Relaxed surfaces of NaYSiO4 (Pnma)

Miller indices refer to the conventional cell with roughly a = 11.2 Å, b = 6.4 Å, c = 5.1 Å. A slab's termination, or an adsorbate's site, needn't be the most stable one. Unless it was free, the lattice is the bulk crystal's, which may come from another functional.

A (010) slab with CO added as an adsorbate (CNa8O33Si8Y8), relaxed in r2SCAN with the first 41 atoms held:
58
Lattice="5.1244 0 0 0 11.1555 0 0 0 28.1268" pbc="T T F"
Na 0.163 10.922 6.298
O 1.509 9.121 6.722
O 0.861 3.326 6.858
O 1.885 0.373 7.757
O 0.665 5.924 7.846
O 3.927 9.773 7.815
Si 0.235 4.357 7.941
Si 2.317 9.957 7.86
Y 2.425 2.514 8.122
O 3.768 4.189 8.093
Y 0.162 7.984 8.077
O 1.624 9.296 9.242
O 1.023 3.764 9.337
Na 2.549 5.606 9.441
Na 0.02 11.13 9.566
O 4.085 7.514 9.935
O 3.62 1.853 9.954
O 1.266 6.844 11.138
Si 2.892 1.084 11.222
O 1.284 1.233 11.158
Y 5.102 3.142 11.197
O 4.222 5.169 11.207
Si 4.786 6.685 11.192
Y 2.564 8.708 11.221
O 3.455 10.715 11.238
O 3.576 1.896 12.495
O 4.089 7.485 12.473
Na 2.547 5.558 12.775
Na 5.109 0.02 12.852
O 1.014 3.682 13.132
O 1.527 9.248 13.154
O 1.66 0.408 14.419
Y 2.54 2.436 14.429
Si 0.329 4.494 14.405
O 0.893 6.018 14.389
Y 0.001 8.025 14.406
Si 2.223 10.048 14.434
O 3.846 4.345 14.469
O 3.829 9.889 14.489
O 1.057 3.724 15.672
O 1.523 9.22 15.692
Na 2.593 5.571 16.123
Na 5.068 11.091 16.116
O 3.618 1.853 16.319
O 4.17 7.458 16.37
O 1.174 1.281 17.364
Si 2.749 1.155 17.55
Y 2.711 8.733 17.546
Y 0.011 3.126 17.571
O 4.433 5.21 17.795
Si 4.865 6.779 17.75
O 1.347 6.988 17.8
O 3.279 10.812 17.772
O 3.206 2.237 18.781
O 4.069 7.629 18.886
C 2.137 3.225 19.174
Na 2.665 5.993 19.535
O 2.469 3.876 20.133

A (010) slab with CO added as an adsorbate (CNa8O33Si8Y8), relaxed in r2SCAN with the first 41 atoms held:
58
Lattice="5.1244 0 0 0 11.1555 0 0 0 28.1268" pbc="T T F"
Na 0.163 10.922 6.298
O 1.509 9.121 6.722
O 0.861 3.326 6.858
O 1.885 0.373 7.757
O 0.665 5.924 7.846
O 3.927 9.773 7.815
Si 0.235 4.357 7.941
Si 2.317 9.957 7.86
Y 2.425 2.514 8.122
O 3.768 4.189 8.093
Y 0.162 7.984 8.077
O 1.624 9.296 9.242
O 1.023 3.764 9.337
Na 2.549 5.606 9.441
Na 0.02 11.13 9.566
O 4.085 7.514 9.935
O 3.62 1.853 9.954
O 1.266 6.844 11.138
Si 2.892 1.084 11.222
O 1.284 1.233 11.158
Y 5.102 3.142 11.197
O 4.222 5.169 11.207
Si 4.786 6.685 11.192
Y 2.564 8.708 11.221
O 3.455 10.715 11.238
O 3.576 1.896 12.495
O 4.089 7.485 12.473
Na 2.547 5.558 12.775
Na 5.109 0.02 12.852
O 1.014 3.682 13.132
O 1.527 9.248 13.154
O 1.66 0.408 14.419
Y 2.54 2.436 14.429
Si 0.329 4.494 14.405
O 0.893 6.018 14.389
Y 0.001 8.025 14.406
Si 2.223 10.048 14.434
O 3.846 4.345 14.469
O 3.829 9.889 14.489
O 1.057 3.724 15.672
O 1.523 9.22 15.692
Na 2.583 5.608 16.053
Na 5.114 11.118 16.176
O 3.595 1.823 16.29
O 4.171 7.432 16.379
Y 5.003 3.062 17.505
O 1.226 1.37 17.555
Y 2.677 8.754 17.571
Si 2.823 1.214 17.685
Si 4.863 6.766 17.752
O 1.352 6.919 17.79
O 3.28 10.807 17.765
O 4.423 5.194 17.862
O 3.454 2.232 18.778
O 4.066 7.606 18.902
Na 2.709 5.795 19.307
C 0.902 9.811 19.42
O 0.387 10.316 20.28

A (010) slab with CO added as an adsorbate (CNa8O33Si8Y8), relaxed in r2SCAN with the first 41 atoms held:
58
Lattice="5.1244 0 0 0 11.1555 0 0 0 28.1268" pbc="T T F"
Na 0.163 10.922 6.298
O 1.509 9.121 6.722
O 0.861 3.326 6.858
O 1.885 0.373 7.757
O 0.665 5.924 7.846
O 3.927 9.773 7.815
Si 0.235 4.357 7.941
Si 2.317 9.957 7.86
Y 2.425 2.514 8.122
O 3.768 4.189 8.093
Y 0.162 7.984 8.077
O 1.624 9.296 9.242
O 1.023 3.764 9.337
Na 2.549 5.606 9.441
Na 0.02 11.13 9.566
O 4.085 7.514 9.935
O 3.62 1.853 9.954
O 1.266 6.844 11.138
Si 2.892 1.084 11.222
O 1.284 1.233 11.158
Y 5.102 3.142 11.197
O 4.222 5.169 11.207
Si 4.786 6.685 11.192
Y 2.564 8.708 11.221
O 3.455 10.715 11.238
O 3.576 1.896 12.495
O 4.089 7.485 12.473
Na 2.547 5.558 12.775
Na 5.109 0.02 12.852
O 1.014 3.682 13.132
O 1.527 9.248 13.154
O 1.66 0.408 14.419
Y 2.54 2.436 14.429
Si 0.329 4.494 14.405
O 0.893 6.018 14.389
Y 0.001 8.025 14.406
Si 2.223 10.048 14.434
O 3.846 4.345 14.469
O 3.829 9.889 14.489
O 1.057 3.724 15.672
O 1.523 9.22 15.692
Na 2.585 5.594 16.053
Na 5.113 11.122 16.176
O 3.598 1.814 16.291
O 4.168 7.45 16.378
O 1.222 1.37 17.53
Y 5.012 3.076 17.524
Y 2.704 8.74 17.551
Si 2.816 1.203 17.67
O 4.398 5.203 17.827
Si 4.851 6.769 17.755
O 1.336 6.949 17.804
O 3.246 10.793 17.772
O 3.435 2.216 18.782
O 4.042 7.592 18.902
Na 2.68 5.791 19.3
C 1.053 2.88 20.007
O 1.249 2.419 21.015

A (010) slab with H2O added as an adsorbate (H2Na8O33Si8Y8), relaxed in r2SCAN with the first 41 atoms held:
59
Lattice="5.1244 0 0 0 11.1555 0 0 0 28.1268" pbc="T T F"
Na 0.163 10.922 6.298
O 1.509 9.121 6.722
O 0.861 3.326 6.858
O 1.885 0.373 7.757
O 0.665 5.924 7.846
O 3.927 9.773 7.815
Si 0.235 4.357 7.941
Si 2.317 9.957 7.86
Y 2.425 2.514 8.122
O 3.768 4.189 8.093
Y 0.162 7.984 8.077
O 1.624 9.296 9.242
O 1.023 3.764 9.337
Na 2.549 5.606 9.441
Na 0.02 11.13 9.566
O 4.085 7.514 9.935
O 3.62 1.853 9.954
O 1.266 6.844 11.138
Si 2.892 1.084 11.222
O 1.284 1.233 11.158
Y 5.102 3.142 11.197
O 4.222 5.169 11.207
Si 4.786 6.685 11.192
Y 2.564 8.708 11.221
O 3.455 10.715 11.238
O 3.576 1.896 12.495
O 4.089 7.485 12.473
Na 2.547 5.558 12.775
Na 5.109 0.02 12.852
O 1.014 3.682 13.132
O 1.527 9.248 13.154
O 1.66 0.408 14.419
Y 2.54 2.436 14.429
Si 0.329 4.494 14.405
O 0.893 6.018 14.389
Y 0.001 8.025 14.406
Si 2.223 10.048 14.434
O 3.846 4.345 14.469
O 3.829 9.889 14.489
O 1.057 3.724 15.672
O 1.523 9.22 15.692
Na 2.57 5.584 16.042
Na 5.115 11.1 16.149
O 3.64 1.83 16.326
O 4.096 7.467 16.349
O 1.247 1.321 17.475
Si 2.824 1.117 17.583
Y 0.022 3.144 17.583
Y 2.638 8.688 17.562
O 4.271 5.176 17.695
Si 4.762 6.729 17.711
O 1.243 6.931 17.746
O 3.298 10.746 17.744
O 3.412 2.098 18.835
O 3.954 7.52 18.882
H 2.661 2.695 19.154
O 1.4 3.695 19.338
Na 2.512 5.689 19.256
H 1.039 3.422 20.186

A (010) slab with H2O added as an adsorbate (H2Na8O33Si8Y8), relaxed in r2SCAN with the first 41 atoms held:
59
Lattice="5.1244 0 0 0 11.1555 0 0 0 28.1268" pbc="T T F"
Na 0.163 10.922 6.298
O 1.509 9.121 6.722
O 0.861 3.326 6.858
O 1.885 0.373 7.757
O 0.665 5.924 7.846
O 3.927 9.773 7.815
Si 0.235 4.357 7.941
Si 2.317 9.957 7.86
Y 2.425 2.514 8.122
O 3.768 4.189 8.093
Y 0.162 7.984 8.077
O 1.624 9.296 9.242
O 1.023 3.764 9.337
Na 2.549 5.606 9.441
Na 0.02 11.13 9.566
O 4.085 7.514 9.935
O 3.62 1.853 9.954
O 1.266 6.844 11.138
Si 2.892 1.084 11.222
O 1.284 1.233 11.158
Y 5.102 3.142 11.197
O 4.222 5.169 11.207
Si 4.786 6.685 11.192
Y 2.564 8.708 11.221
O 3.455 10.715 11.238
O 3.576 1.896 12.495
O 4.089 7.485 12.473
Na 2.547 5.558 12.775
Na 5.109 0.02 12.852
O 1.014 3.682 13.132
O 1.527 9.248 13.154
O 1.66 0.408 14.419
Y 2.54 2.436 14.429
Si 0.329 4.494 14.405
O 0.893 6.018 14.389
Y 0.001 8.025 14.406
Si 2.223 10.048 14.434
O 3.846 4.345 14.469
O 3.829 9.889 14.489
O 1.057 3.724 15.672
O 1.523 9.22 15.692
Na 2.58 5.614 16.052
Na 5.113 11.107 16.175
O 3.587 1.834 16.302
O 4.16 7.422 16.373
Y 5.008 3.066 17.51
O 1.23 1.355 17.598
Y 2.622 8.786 17.598
Si 2.835 1.214 17.704
Si 4.865 6.754 17.724
O 1.357 6.879 17.773
O 3.321 10.818 17.78
O 4.394 5.196 17.876
O 3.472 2.234 18.792
O 4.118 7.64 18.899
O 0.866 9.517 18.996
H 0.523 10.421 18.975
H 0.095 8.891 19.109
Na 2.715 5.83 19.325
